Relaxed crystal structures

V3Al (Pm-3n), relaxed in PBE:
{"group": "Pm-3n", "cell": {"a": 4.806}, "sites": [["V", "6c", 0.25, 0, 0.5], ["Al", "2a", 0, 0, 0]]}
